Relaxed surfaces of K2Si2O5 (P21/c)

Miller indices refer to the conventional cell with roughly a = 9.7 Å, b = 8.4 Å, c = 17.2 Å, beta = 124.4°. A slab's termination, or an adsorbate's site, needn't be the most stable one. Unless it was free, the lattice is the bulk crystal's, which may come from another functional.

A (10-2) slab (32 K, 80 O and 32 Si atoms), relaxed in r2SCAN with the first 64 atoms held:
144
Lattice="8.3764 0 0 0 17.2204 0 0 0 31.6267" pbc="T T F"
K 3.204 8.022 12.477
K 0.984 16.632 12.477
O 5.092 4.248 13.231
O 7.473 12.858 13.231
Si 5.641 5.801 13.278
Si 6.924 14.411 13.278
O 0.703 1.848 13.457
Si 0.501 5.595 13.476
O 3.486 10.458 13.457
Si 3.687 14.205 13.476
O 7.245 5.684 13.584
O 5.32 14.294 13.584
O 5.392 1.672 13.833
O 7.173 10.282 13.833
O 1.204 6.938 13.886
O 2.984 15.549 13.886
O 3.057 2.926 14.135
O 1.131 11.536 14.135
Si 4.689 3.015 14.244
Si 7.875 11.625 14.244
O 4.891 6.763 14.263
O 7.674 15.373 14.263
Si 1.453 2.809 14.442
Si 2.735 11.42 14.442
O 0.904 4.363 14.488
O 3.285 12.973 14.488
K 7.393 0.588 15.242
K 5.172 9.198 15.242
K 3.412 0.083 15.797
O 5.034 3.575 15.757
K 3.008 5.79 15.829
K 0.776 8.694 15.797
O 7.53 12.186 15.757
K 1.18 14.4 15.829
O 1.308 2.284 15.999
O 2.88 10.894 15.999
K 7.264 5.231 16.521
K 5.301 13.842 16.521
O 5.404 1.441 17.202
O 7.161 10.051 17.202
Si 4.892 3.005 17.304
Si 7.672 11.615 17.304
O 2.691 7.808 17.427
O 1.498 16.418 17.427
Si 1.653 2.873 17.5
Si 2.535 11.483 17.5
O 3.288 2.929 17.619
O 0.9 11.539 17.619
O 0.965 4.23 17.884
O 7.412 7.486 17.853
O 3.224 12.841 17.884
O 5.153 16.096 17.853
O 7.477 0.178 18.117
O 5.088 8.788 18.117
Si 5.841 0.233 18.236
Si 6.723 8.843 18.236
O 5.686 3.908 18.31
O 6.879 12.519 18.31
Si 0.704 0.102 18.432
Si 3.484 8.712 18.432
O 1.216 1.665 18.535
O 2.973 10.276 18.535
K 1.113 6.485 19.216
K 3.075 15.095 19.216
K 2.562 6.08 7.682
K 1.626 14.69 7.682
O 1.321 8.319 8.063
O 2.868 16.929 8.063
K 4.768 1.887 8.641
K 7.796 10.498 8.641
O 5.204 6.707 9.171
O 7.36 15.317 9.171
O 1.458 4.637 9.412
O 2.73 13.248 9.412
Si 1.673 8.496 9.583
Si 2.515 17.106 9.583
Si 4.919 8.189 9.704
O 3.407 8.577 9.723
Si 7.646 16.799 9.704
O 0.781 17.188 9.723
O 5.437 4.133 9.996
O 7.128 12.743 9.996
O 6.553 0.573 10.129
O 7.52 5.889 10.13
O 6.012 9.183 10.129
O 5.045 14.499 10.13
Si 5.932 5.593 10.235
Si 6.632 14.203 10.235
O 3.106 1.072 10.44
Si 0.743 5.617 10.397
O 1.082 9.683 10.44
Si 3.445 14.228 10.397
O 1.447 7.099 10.484
O 2.741 15.709 10.484
K 3.028 3.459 11.245
K 1.16 12.069 11.245
O 5.464 6.305 11.686
O 7.1 14.915 11.686
K 7.181 2.735 11.783
K 5.383 11.345 11.783
O 0.826 5.046 11.96
O 3.363 13.656 11.96
K 7.829 8.454 12.086
K 4.735 17.064 12.086
O 5.501 0.711 19.782
K 5.603 6.013 19.842
O 7.063 9.321 19.782
K 6.962 14.623 19.842
O 3.414 8.047 19.95
O 0.774 16.658 19.95
K 7.617 2.985 20.074
K 4.948 11.596 20.074
K 2.845 2.747 20.941
K 1.344 11.357 20.941
Si 5.553 0.184 21.35
O 1.386 5.376 21.362
O 7.977 7.433 21.439
Si 7.012 8.794 21.35
O 2.802 13.987 21.362
O 4.588 16.043 21.439
Si 3.822 8.434 21.508
Si 0.367 17.044 21.508
O 5.468 8.26 21.586
O 7.097 16.87 21.586
O 0.928 1.224 21.945
O 3.26 9.834 21.945
O 7.158 4.974 22.004
O 5.407 13.584 22.004
Si 8.362 5.968 22.115
Si 4.202 14.578 22.115
O 5.008 1.315 22.305
O 7.557 9.925 22.305
O 3.171 7.191 22.389
O 1.017 15.801 22.389
Si 2.363 5.785 22.677
Si 1.825 14.395 22.677
O 3.261 4.596 23.135
O 0.927 13.207 23.135
K 5.587 3.606 23.459
O 0.927 6.263 23.484
K 6.978 12.216 23.459
O 3.261 14.873 23.484
K 2.873 0.388 23.554
K 1.315 8.998 23.554

A (100) slab (32 K, 80 O and 32 Si atoms), relaxed in r2SCAN with the first 72 atoms held:
144
Lattice="8.3764 0 0 0 17.1964 0 0 0 31.8895" pbc="T T F"
K 5.301 1.261 12.028
K 7.264 9.859 12.028
O 0.904 7.65 12.104
O 3.285 16.248 12.104
K 7.196 4.67 12.603
K 5.369 13.268 12.603
O 3.057 6.802 13.316
Si 4.689 6.935 13.272
O 5.034 8.549 13.296
O 1.131 15.4 13.316
Si 7.875 15.533 13.272
O 7.53 17.147 13.296
O 3.224 2.17 13.454
Si 1.453 7.045 13.535
O 0.965 10.768 13.454
Si 2.735 15.643 13.535
O 6.879 2.451 13.908
O 5.686 11.049 13.908
O 0.703 5.779 14.076
O 3.486 14.378 14.076
Si 7.672 1.187 14.387
O 5.392 6.067 14.376
Si 4.892 9.785 14.387
O 7.173 14.665 14.376
Si 2.535 1.322 14.581
O 0.9 1.453 14.572
O 1.308 8.308 14.588
Si 1.653 9.92 14.581
O 3.288 10.051 14.572
O 2.88 16.906 14.588
K 4.964 3.65 15.322
K 7.601 12.249 15.322
O 7.161 0.526 15.809
O 5.404 9.125 15.809
K 7.393 6.989 15.896
K 5.172 15.587 15.896
K 0.984 3.986 15.994
K 3.204 12.584 15.994
O 2.973 1.851 16.081
O 1.216 10.449 16.081
K 3.412 7.325 16.567
K 0.776 15.923 16.567
O 5.088 0.924 17.317
Si 6.723 1.055 17.308
O 7.068 2.667 17.302
O 7.477 9.522 17.317
Si 5.841 9.653 17.308
O 5.496 11.265 17.302
Si 3.484 1.19 17.502
O 2.984 4.908 17.513
Si 0.704 9.788 17.502
O 1.204 13.506 17.513
O 7.674 5.196 17.813
O 4.891 13.794 17.813
O 1.498 8.524 17.982
O 2.691 17.122 17.982
O 7.412 0.207 18.436
Si 6.924 3.93 18.354
O 5.153 8.805 18.436
Si 5.641 12.528 18.354
O 3.342 2.426 18.593
Si 3.687 4.04 18.618
O 5.32 4.174 18.574
O 0.846 11.024 18.593
Si 0.501 12.638 18.618
O 7.245 12.772 18.574
K 1.18 6.305 19.286
K 3.008 14.903 19.286
O 7.473 3.325 19.786
O 5.092 11.923 19.786
K 1.113 1.116 19.861
K 3.075 9.714 19.861
O 5.451 3.301 7.95
K 0.888 13.271 8.036
O 7.055 11.954 8.075
K 7.361 1.548 8.238
K 7.123 9.366 8.186
O 4.651 13.435 8.18
K 3.424 1.859 8.279
Si 6.126 12.953 8.835
O 7.659 4.382 8.903
Si 5.924 4.146 9.193
O 5.38 5.707 9.256
O 7.01 14.268 9.301
O 0.736 8.327 9.548
O 2.614 11.963 9.504
Si 3.83 12.948 9.55
Si 0.673 4.381 9.617
O 3.15 16.904 9.57
O 1.535 3.102 9.726
O 7.73 16.822 9.785
O 5.422 8.362 9.872
K 3.078 9.435 10.23
O 5.282 12.365 10.189
O 1.238 5.715 10.281
Si 5.72 6.894 10.336
Si 6.956 15.571 10.321
O 3.335 14.275 10.399
O 5.822 3.441 10.621
Si 0.452 7.208 10.595
Si 3.762 15.867 10.568
O 7.306 6.683 10.748
O 5.39 15.877 10.663
K 1.239 0.74 11.208
K 3.39 4.24 11.743
O 4.996 6.423 11.743
O 7.541 14.97 11.754
K 1.5 12.875 12.018
K 5.688 6.698 19.872
O 3.352 4.604 20.136
O 0.808 13.151 20.147
K 7.579 15.333 20.146
K 5.427 1.637 20.682
O 3.118 12.89 21.142
O 1.201 3.697 21.226
Si 7.951 3.706 21.322
Si 4.641 12.365 21.295
O 1.633 16.133 21.269
O 7.523 5.299 21.49
Si 2.768 4.002 21.568
Si 1.532 12.679 21.553
O 5.426 13.858 21.608
O 1.094 7.208 21.701
K 7.266 10.138 21.66
O 1.234 11.211 22.017
O 3.542 2.751 22.104
O 5.723 16.471 22.164
O 7.338 2.67 22.32
Si 8.019 6.625 22.34
O 4.924 11.246 22.341
Si 4.861 15.192 22.273
O 6.802 7.611 22.385
O 2.822 5.305 22.589
O 1.191 13.866 22.634
Si 1.736 15.427 22.696
O 3.471 15.192 22.986
Si 1.938 6.621 23.054
K 7.613 0.518 23.61
K 3.173 0.829 23.651
O 0.463 6.138 23.71
K 2.935 10.207 23.703
O 2.867 7.619 23.814
K 5.077 6.302 23.853
O 1.262 16.272 23.94

A (31-3) slab (64 K, 160 O and 64 Si atoms), relaxed in r2SCAN with the first 120 atoms held:
288
Lattice="14.197 0 0 -0.0146 26.9453 0 0 0 28.8436" pbc="T T F"
O 11.047 13.613 12.027
O 3.077 11.286 12.17
O 1.353 15.453 12.225
Si 2.666 16.308 12.213
Si 11.518 23.325 12.218
O 9.662 15.809 12.319
O 9.657 2.544 12.425
Si 11.55 9.566 12.403
O 12.855 22.52 12.389
Si 2.705 2.939 12.51
K 1.266 9.021 12.511
O 5.739 10.85 12.515
K 8.306 11.21 12.462
K 12.982 15.684 12.506
K 13.034 2.622 12.566
K 1.271 22.596 12.605
Si 9.772 4.149 12.722
O 11.627 11.177 12.684
O 8.456 18.153 12.734
O 11.631 24.874 12.746
K 8.254 25.027 12.694
O 4.015 15.543 12.773
Si 9.796 17.346 12.872
O 3.998 19.893 12.882
O 10.185 22.676 12.938
Si 4.386 25.223 12.949
O 10.182 0.081 13.047
O 2.57 4.447 13.136
Si 4.425 11.475 13.099
K 5.928 17.542 13.126
O 2.551 17.695 13.075
O 5.726 24.416 13.087
K 12.911 19.973 13.216
O 8.458 4.774 13.306
K 12.931 6.602 13.309
Si 11.492 12.685 13.31
K 1.163 13.001 13.254
K 1.201 26.885 13.314
K 5.891 4.413 13.358
Si 2.647 6.058 13.418
O 4.54 13.08 13.395
O 1.327 20.049 13.431
O 4.521 26.76 13.501
O 12.844 0.171 13.596
Si 2.664 19.244 13.603
Si 11.516 26.261 13.607
O 11.121 4.338 13.651
O 3.069 24.565 13.694
O 3.15 2.01 13.794
O 11.104 8.86 13.826
O 1.297 6.66 13.94
K 5.82 8.576 14.019
O 12.832 13.189 13.955
Si 4.427 14.581 14.048
K 5.825 21.91 14.019
O 8.433 8.375 14.127
O 10.175 12.67 14.305
Si 4.459 1.195 14.377
O 5.809 1.992 14.397
O 3.955 6.267 14.398
O 10.242 17.168 14.446
O 8.389 21.443 14.447
O 4.022 10.765 14.539
Si 9.738 22.24 14.466
O 5.764 15.06 14.716
K 8.372 1.525 14.824
Si 9.77 8.855 14.796
K 8.377 14.859 14.825
O 1.365 10.247 14.888
O 12.9 16.776 14.904
O 3.093 14.576 15.017
O 11.047 21.425 15.05
O 11.114 25.816 15.15
Si 11.533 4.192 15.241
O 3.077 19.098 15.193
O 1.353 23.265 15.248
Si 2.666 24.12 15.236
O 9.662 23.621 15.342
O 12.87 3.387 15.412
O 9.657 10.356 15.448
Si 11.55 17.378 15.426
Si 2.705 10.75 15.534
K 1.266 16.833 15.534
O 5.739 18.662 15.538
K 8.306 19.022 15.485
K 12.982 23.496 15.529
K 1.286 3.463 15.628
K 13.034 10.434 15.589
K 8.269 5.894 15.717
Si 9.772 11.961 15.745
O 11.627 18.989 15.708
O 11.646 5.741 15.769
O 4.015 23.355 15.797
O 8.456 25.964 15.757
O 4.012 0.759 15.905
Si 9.796 25.157 15.895
O 10.199 3.543 15.962
Si 4.401 6.09 15.972
O 5.741 5.283 16.11
O 10.182 7.892 16.07
Si 4.425 19.286 16.122
K 5.928 25.354 16.149
O 2.551 25.507 16.098
K 12.926 0.84 16.239
O 2.57 12.259 16.159
K 1.215 7.751 16.338
O 8.458 12.585 16.329
K 12.931 14.414 16.332
Si 11.492 20.497 16.333
K 1.163 20.813 16.277
K 5.891 12.225 16.381
Si 2.647 13.87 16.441
O 4.54 20.892 16.419
O 1.342 0.915 16.454
O 4.535 7.626 16.524
Si 2.679 0.111 16.626
Si 11.531 7.127 16.63
O 12.844 7.982 16.619
O 11.121 12.15 16.674
O 3.15 9.822 16.817
O 8.639 19.882 8.156
O 10.288 2.133 8.542
O 10.615 21.929 8.52
K 9.108 26.827 8.583
K 9.068 12.425 8.777
O 12.946 1.252 8.931
K 8.082 3.528 9.043
O 10.949 5.695 8.974
O 8.232 6.23 9.027
Si 9.692 6.675 8.988
O 1.566 21.675 8.992
O 9.103 24.337 9.004
K 1.454 1.761 9.103
O 10.15 8.191 9.059
Si 9.551 20.75 9.056
O 10.964 10.701 9.207
O 3.004 3.884 9.304
O 3.643 23.729 9.255
Si 11.602 1.945 9.401
O 5.651 2.963 9.533
O 1.278 8.004 9.53
K 12.9 8.062 9.503
O 13.021 15.235 9.544
O 11.238 17.38 9.484
K 8.181 17.81 9.472
K 13.138 21.867 9.531
Si 9.893 23.106 9.525
O 2.207 26.248 9.494
K 1.519 14.386 9.632
Si 11.619 15.846 9.596
O 3.993 7.605 9.724
Si 2.705 8.537 9.676
K 6.4 23.072 9.65
Si 9.905 9.7 9.826
O 8.391 10.175 9.827
Si 2.521 22.612 9.795
O 3.081 10.062 9.872
O 3.761 12.677 9.948
O 10.324 14.959 9.908
O 12.046 3.437 10.084
Si 4.369 3.711 10.076
K 5.931 9.634 10.146
O 5.749 17.021 10.123
O 8.831 21.909 10.054
Si 2.88 25.007 10.138
K 13.443 26.092 10.108
K 1.071 5.184 10.235
O 10.321 19.747 10.173
K 12.927 11.833 10.283
Si 4.38 17.676 10.304
O 4.042 19.216 10.348
K 1.233 19.437 10.324
Si 11.575 4.939 10.366
O 1.205 11.961 10.504
Si 2.754 11.622 10.555
O 3.085 16.792 10.638
Si 11.473 18.686 10.562
O 12.937 19.221 10.57
O 11.079 23.439 10.624
O 1.732 23.857 10.611
O 4.867 5.217 10.711
O 11.145 1.056 10.811
O 12.751 5.828 10.91
K 5.742 13.904 10.962
O 3.263 21.648 10.972
O 8.451 0.505 11.127
K 5.837 0.945 11.08
Si 4.517 6.722 11.086
O 8.432 13.643 11.212
O 10.21 4.93 11.321
O 5.863 20.979 11.341
O 10.282 9.285 11.408
Si 9.754 14.441 11.436
Si 4.373 20.547 11.398
O 3.905 25.374 11.373
O 4.027 2.925 11.567
Si 9.805 1.043 11.736
K 8.225 7.025 11.829
O 5.699 7.508 11.756
O 1.328 2.415 11.95
O 12.949 9.043 11.928
O 3.108 6.789 11.999
O 11.074 17.986 12.018
K 8.298 20.576 12.08
K 5.899 2.86 16.764
O 3.123 5.45 16.826
O 11.089 16.646 16.845
O 1.248 14.393 16.916
O 12.869 21.021 16.894
K 5.972 16.411 17.015
O 8.498 15.927 17.087
Si 4.392 22.393 17.107
O 10.17 20.511 17.277
Si 9.824 2.888 17.446
Si 4.443 8.995 17.408
O 3.915 14.15 17.436
O 8.334 2.456 17.503
O 3.988 18.505 17.523
O 10.277 25.007 17.47
O 5.765 9.792 17.631
O 5.746 22.931 17.717
Si 9.68 16.714 17.757
K 8.36 22.49 17.763
O 10.934 1.788 17.872
K 8.455 9.531 17.881
O 1.446 17.607 17.934
O 3.052 22.38 18.033
O 9.33 18.219 18.132
O 11.112 6.644 18.206
O 12.45 26.524 18.232
O 3.104 26.942 18.22
O 1.26 4.214 18.274
Si 2.725 4.749 18.282
O 12.992 11.475 18.339
Si 11.443 11.813 18.288
K 12.964 3.999 18.519
O 10.155 4.219 18.495
Si 9.817 5.759 18.539
Si 2.622 18.496 18.478
K 1.271 11.603 18.561
K 13.126 18.251 18.609
O 3.876 3.689 18.67
O 8.448 6.414 18.721
K 8.266 13.801 18.698
K 0.74 24.289 18.735
Si 11.302 25.373 18.706
O 5.366 1.527 18.789
Si 9.828 19.725 18.767
O 2.151 19.998 18.76
O 3.873 8.477 18.935
O 10.436 10.759 18.896
Si 11.676 0.824 19.048
O 5.806 13.261 19.016
O 11.116 13.374 18.972
Si 4.292 13.736 19.018
O 10.205 15.831 19.12
K 7.797 0.363 19.194
Si 2.579 7.59 19.247
K 12.678 9.049 19.211
Si 11.492 14.899 19.167
Si 4.304 0.329 19.319
K 1.059 1.569 19.312
O 1.176 8.2 19.299
K 1.297 15.373 19.341
O 12.919 15.431 19.313
O 8.546 20.473 19.311
O 11.975 24.133 19.35
K 6.016 5.626 19.371
O 2.959 6.056 19.36
Si 2.595 21.49 19.442
O 11.193 19.551 19.54
O 3.233 12.734 19.637
O 10.539 26.652 19.589
K 12.743 21.675 19.741
Si 4.646 2.686 19.788
O 4.047 15.244 19.785
O 5.965 17.206 19.817
K 6.115 19.908 19.8
O 5.079 26.044 19.84
O 12.631 1.76 19.851
Si 4.505 16.761 19.856
O 3.248 17.741 19.87
O 1.251 22.184 19.913
K 5.129 11.01 20.067
O 3.582 1.507 20.323
O 3.909 21.303 20.301
K 5.075 23.554 20.261
O 5.558 3.553 20.688

A (21-1) slab (48 K, 120 O and 48 Si atoms), relaxed in r2SCAN with the first 98 atoms held:
216
Lattice="16.4839 0 0 7.9583 17.3938 0 0 0 29.4949" pbc="T T F"
K 4.435 8.254 12.032
O 6.236 0.212 12.133
O 10.74 12.137 12.076
O 18.238 9.259 12.342
Si 9.197 11.953 12.278
Si 13.221 16.291 12.34
O 14.545 4.031 12.367
O 23.398 15.352 12.385
K 9.826 2.998 12.463
O 11.076 6.906 12.554
Si 16.868 12.87 12.563
K 16.926 16.315 12.561
O 21.111 16.597 12.598
K 16.918 4.987 12.796
O 6.76 9.152 12.847
O 8.448 13.309 12.808
Si 16.927 8.429 12.907
O 10.928 0.619 12.999
Si 4.032 4.984 13.105
K 11.625 9.724 13.084
O 15.544 12.048 13.102
O 13.398 1.771 13.157
O 3.073 3.66 13.338
Si 12.439 0.447 13.389
O 8.886 10.777 13.393
K 12.805 13.1 13.41
O 5.544 4.812 13.496
O 17.669 13.673 13.648
Si 7.502 14.396 13.588
K 16.037 0.444 13.699
O 15.982 9.516 13.687
O 3.319 6.228 13.897
K 7.503 6.51 13.934
Si 7.562 9.955 13.932
O 13.354 15.918 13.941
K 6.645 2.433 14.032
O 1.926 1.4 14.128
O 17.516 7.473 14.11
Si 11.209 6.534 14.155
Si 15.233 10.872 14.217
O 22.676 13.566 14.153
O 10.235 5.219 14.361
O 13.689 10.688 14.419
K 19.995 14.571 14.463
Si 2.654 2.698 14.618
O 12.71 6.354 14.577
O 6.634 11.038 14.742
O 8.299 15.228 14.655
K 10.694 16.315 14.681
K 18.817 10.827 14.836
Si 18.921 7.163 14.912
O 10.475 7.787 14.92
O 12.618 0.066 14.98
K 13.814 3.949 14.994
O 15.79 16.571 14.959
O 8.996 2.994 15.095
O 8.139 8.958 15.111
Si 14.256 16.405 15.232
Si 5.918 12.401 15.296
O 4.075 2.455 15.417
O 19.703 8.418 15.433
K 14.885 7.463 15.535
O 16.081 11.346 15.549
O 1.74 3.626 15.609
Si 9.777 4.25 15.616
O 20.867 12.235 15.57
K 9.882 0.585 15.692
O 5.581 0.375 15.786
K 9.479 12.491 15.847
Si 9.561 8.714 15.91
O 11.874 13.578 15.873
O 15.989 5.059 15.952
O 15.01 0.724 16.11
K 16.662 14.235 16.065
O 18.464 6.193 16.167
Si 13.466 0.541 16.311
O 11.183 3.94 16.419
Si 17.49 4.879 16.373
O 10.289 10.013 16.401
O 13.981 15.24 16.375
K 5.569 8.98 16.496
Si 4.653 1.457 16.597
K 4.711 4.902 16.594
O 8.896 5.184 16.631
O 6.819 12.888 16.588
O 12.717 1.897 16.841
K 12.662 10.968 16.829
Si 12.671 14.41 16.941
O 18.988 15.133 16.881
O 6.671 6.601 17.032
O 3.329 0.635 17.135
Si 16.26 10.965 17.139
K 7.368 15.706 17.118
O 9.142 7.752 17.19
K 17.074 1.688 17.444
Si 8.183 6.429 17.423
O 15.3 9.642 17.372
O 21.113 16.758 17.427
K 1.021 1.165 7.743
O 12.136 7.108 7.917
O 14.951 6.565 8.268
O 3.504 1.421 8.356
O 14.998 1.319 8.66
Si 13.47 6.519 8.743
K 12.226 0.861 8.89
O 10.975 3.245 8.995
O 4.215 4.076 9.092
K 15.679 4.068 9.12
O 11.17 9.466 9.226
O 15.16 14.846 9.247
K 12.414 16.589 9.168
O 13.126 4.983 9.278
Si 11.62 7.97 9.252
O 17.63 16.117 9.289
Si 4.06 2.443 9.413
K 17.176 7.444 9.356
Si 16.104 16.132 9.382
K 8.46 4.02 9.504
O 7.243 0.003 9.715
K 11.472 11.878 9.672
Si 12.022 3.945 9.923
O 18.145 5.053 9.9
O 17.479 10.034 9.897
Si 15.41 0.519 9.967
O 10.444 7.08 10.011
O 13.088 7.625 10.007
K 19.124 13.452 10.036
O 8.347 17.259 9.954
O 5.418 1.773 10.085
K 14.946 10.044 10.174
Si 3.061 4.461 10.283
O 13.957 12.654 10.322
K 8.342 14.59 10.298
O 22.303 16.653 10.305
K 8.602 9.103 10.433
Si 14.767 13.942 10.639
O 3.006 2.819 10.655
O 12.906 2.762 10.701
Si 6.699 1.157 10.846
O 20.004 10.6 10.933
O 8.422 11.626 10.903
O 11.318 4.808 11.144
Si 18.432 10.408 11.1
O 21.257 14.318 11.157
O 15.234 1.593 11.298
O 7.807 2.145 11.291
Si 10.314 6.101 11.318
O 16.251 13.842 11.36
O 3.782 5.317 11.504
K 5.721 11.819 11.497
K 1.996 0.806 11.636
O 8.823 5.708 11.595
O 13.998 15.059 11.568
Si 21.959 15.663 11.561
O 17.86 11.817 11.841
O 11.747 16.423 11.842
Si 14.053 2.612 11.861
O 16.106 7.547 11.903
K 13.779 6.393 12.095
Si 11.877 3.06 17.596
O 17.754 10.819 17.608
K 19.514 12.666 17.648
O 5.494 2.241 17.693
O 11.742 15.514 17.658
K 19.106 8.661 17.872
Si 19.832 15.932 17.933
O 17.623 4.527 17.992
O 15.558 12.202 17.965
K 11.486 6.38 18.066
Si 7.021 12.358 18.114
O 13.878 7.572 18.243
O 13.314 13.476 18.163
O 10.525 2.218 18.286
K 7.812 3.407 18.312
O 6.308 10.871 18.273
O 9.393 16.65 18.272
Si 10.97 16.842 18.291
O 12.614 3.928 18.647
K 14.91 5.106 18.64
Si 15.03 8.555 18.607
O 8.455 12.554 18.666
K 14.15 16.743 18.83
O 18.853 17 18.803
Si 14.711 13.204 18.941
Si 10.048 0.921 19.025
O 8.322 6.002 18.972
O 16.449 7.868 18.996
K 9.635 10.088 18.969
O 22.352 13.222 19.148
O 20.393 15.002 19.191
O 18.783 6.676 19.276
Si 18.324 5.07 19.391
O 5.056 8.774 19.383
O 15.525 14.445 19.446
Si 5.426 10.25 19.537
K 5.837 6.403 19.685
O 20.577 11.363 19.734
O 11.692 17.142 19.677
O 8.731 0.796 19.805
O 12.103 10.52 19.774
O 2.972 4.144 19.911
O 14.707 9.609 19.91
Si 21.814 14.733 19.943
Si 13.596 10.749 19.996
K 4.261 2.122 20.129
K 9.105 14.993 20.141
O 22.966 15.722 20.092
Si 17.44 7.179 20.172
O 14.279 12.174 20.223
O 17.005 5.568 20.348
K 17.374 10.492 20.469
Si 21.668 12.335 20.472
K 17.256 15.595 20.698
O 6.159 11.095 20.854
O 21.327 13.702 21.232
O 17.657 8.201 21.317

A (20-3) slab (48 K, 120 O and 48 Si atoms), relaxed in r2SCAN with the first 84 atoms held:
216
Lattice="8.3764 0 0 0 30.0271 0 0 0 29.405" pbc="T T F"
O 4.891 3.461 12.136
O 7.53 9.087 12.128
O 7.068 24.091 12.101
O 5.686 18.387 12.2
K 5.172 6.07 12.429
K 5.301 10.886 12.422
K 1.113 21.112 12.385
K 0.984 25.928 12.378
O 1.498 13.611 12.607
O 2.88 7.907 12.706
O 3.342 22.911 12.679
O 0.703 28.537 12.671
O 0.904 1.209 12.994
O 7.477 14.74 13.011
O 1.216 16.285 13.016
O 3.057 29.757 13.037
K 0.776 5.732 13.099
O 5.153 13.415 13.104
Si 5.841 14.825 13.111
O 5.392 28.468 13.081
Si 4.689 29.872 13.118
K 5.369 20.758 13.201
Si 0.704 14.751 13.335
Si 1.453 29.727 13.364
Si 6.924 24.001 13.742
Si 7.672 8.95 13.771
K 3.008 2.942 13.905
Si 2.535 8.875 13.995
O 3.224 10.286 14.002
K 7.601 17.968 14.007
Si 3.687 23.856 13.988
O 2.984 25.26 14.025
O 7.161 7.415 14.09
O 0.9 8.96 14.095
O 7.473 22.492 14.112
O 5.32 23.97 14.069
O 5.034 0.789 14.427
O 5.496 15.794 14.4
O 7.674 25.191 14.435
O 6.879 10.089 14.499
K 7.264 2.589 14.721
K 3.075 12.814 14.684
K 3.204 17.63 14.677
K 7.393 27.8 14.728
O 2.691 5.314 14.906
O 0.846 14.614 14.978
O 3.486 20.239 14.97
O 1.308 29.636 15.005
O 5.088 6.442 15.31
O 2.973 7.988 15.315
O 1.131 21.459 15.336
O 3.285 22.938 15.293
O 7.412 5.117 15.403
Si 6.723 6.528 15.41
O 7.173 20.17 15.38
Si 7.875 21.574 15.417
K 3.412 27.462 15.398
K 7.196 12.46 15.5
Si 3.484 6.453 15.634
Si 2.735 21.429 15.663
Si 5.641 15.703 16.041
Si 4.892 0.652 16.07
K 1.18 24.672 16.204
Si 1.653 0.577 16.294
O 0.965 1.988 16.301
K 4.964 9.671 16.306
Si 0.501 15.558 16.287
O 1.204 16.962 16.324
O 3.288 0.663 16.394
O 5.092 14.194 16.411
O 7.245 15.673 16.368
O 5.404 29.145 16.389
O 7.068 7.496 16.699
O 4.891 16.893 16.734
O 7.53 22.518 16.726
O 5.686 1.791 16.798
K 1.113 4.517 16.983
K 0.984 9.333 16.976
K 5.172 19.502 17.027
K 5.301 24.318 17.02
O 1.498 27.043 17.205
O 3.342 6.316 17.277
O 0.703 11.942 17.269
O 2.88 21.339 17.304
O 1.897 0.841 7.663
O 0.241 15.753 7.743
Si 1.269 2.24 7.841
O 1.947 3.634 7.903
K 1.536 13.265 7.87
Si 0.927 17.127 7.968
O 2.052 24.554 8.048
O 8.03 2.333 8.116
O 2.566 17.144 8.061
O 0.356 18.561 8.122
K 4.913 28.32 8.219
O 5.081 9.959 8.252
O 7.302 11.858 8.251
K 6.344 14.38 8.348
K 0.889 22.403 8.453
K 5.237 7.355 8.83
O 3.794 14.858 8.809
O 6.866 29.956 8.78
Si 6.442 10.752 8.937
K 1.187 28.807 8.975
Si 7.295 1.363 9.239
O 2.774 11.404 9.28
Si 3.291 16.263 9.267
Si 2.277 25.471 9.288
O 3.051 26.853 9.36
K 0.596 5.19 9.495
Si 4.045 10.518 9.47
K 2.671 19.494 9.506
O 7.24 23.98 9.538
O 7.358 9.547 9.611
Si 7.51 25.548 9.644
O 6.398 26.605 9.729
O 0.636 25.992 9.775
O 6.112 2.296 9.943
O 4.446 17.276 9.936
K 3.5 3.866 9.966
O 5.364 11.388 10.074
K 7.155 19.134 10.107
O 0.132 1.202 10.408
O 3.164 6.626 10.414
O 2.047 16.202 10.397
O 2.668 21.874 10.355
O 7.323 6.987 10.451
O 3.756 9.229 10.498
Si 7.924 8.428 10.68
O 1.204 8.499 10.671
O 4.992 23.262 10.692
O 2.698 24.57 10.68
Si 6.598 23.102 10.839
O 7.197 21.659 10.876
Si 2.738 8.018 11.031
K 3.58 13.55 11.023
Si 3.387 23.11 11.013
K 0.875 11.417 11.206
K 7.066 28.829 11.155
O 1.332 3.418 11.523
O 0.929 18.462 11.493
Si 5.805 2.316 11.58
Si 4.78 17.263 11.587
Si 0.418 2.15 11.733
Si 1.77 17.151 11.732
K 4.457 26.437 11.659
O 5.302 15.724 11.828
O 5.244 0.791 11.879
O 7.288 2.559 12.227
O 3.292 17.502 12.215
O 3.1 12.843 17.178
O 7.48 27.928 17.19
O 1.056 14.612 17.526
O 1.114 29.706 17.577
Si 4.606 13.253 17.672
K 0.268 18.993 17.746
Si 5.958 28.279 17.673
Si 1.617 13.086 17.825
Si 0.592 28.166 17.818
O 5.52 11.984 17.882
O 5.117 26.968 17.912
K 5.063 3.986 18.199
K 2.878 16.601 18.25
K 7.768 1.853 18.382
Si 6.926 7.385 18.374
Si 7.575 22.32 18.392
O 3.009 23.771 18.529
Si 2.41 22.328 18.566
O 5.392 6.904 18.734
Si 3.736 6.975 18.725
O 6.887 20.86 18.725
O 0.804 22.168 18.713
O 7.944 6.173 18.907
O 3.135 8.416 18.954
O 7.352 8.777 18.991
O 4.32 14.201 18.997
O 6.235 29.228 19.008
O 6.856 23.555 19.05
O 1.176 4.015 19.331
K 2.967 26.295 19.298
K 7.688 11.537 19.439
O 1.923 13.107 19.462
O 0.257 28.154 19.469
O 4.824 19.437 19.63
O 2.21 18.825 19.676
O 3.17 5.855 19.794
Si 3.322 19.881 19.761
Si 8.233 4.885 19.935
K 4.785 10.213 19.91
O 3.052 21.45 19.867
K 6.859 25.936 19.899
O 7.239 18.577 20.045
O 6.962 3.999 20.125
Si 6.465 19.959 20.117
Si 7.479 29.167 20.138
Si 3.107 14.04 20.166
K 5.375 16.623 20.43
Si 2.254 4.651 20.468
O 7.982 0.544 20.596
K 1.049 8.048 20.575
O 2.677 15.473 20.625
K 5.077 23.027 20.952
K 2.156 1.023 21.057
O 3.113 3.544 21.154
O 0.893 5.444 21.153
K 0.725 17.11 21.186
O 3.842 13.07 21.289
O 4.545 26.869 21.283
O 6.755 28.286 21.344
O 6.24 20.876 21.357
Si 5.115 28.303 21.437
K 5.724 2.138 21.535
O 6.135 11.768 21.502
Si 5.457 13.163 21.563
O 6.085 14.561 21.742
O 4.429 29.676 21.662
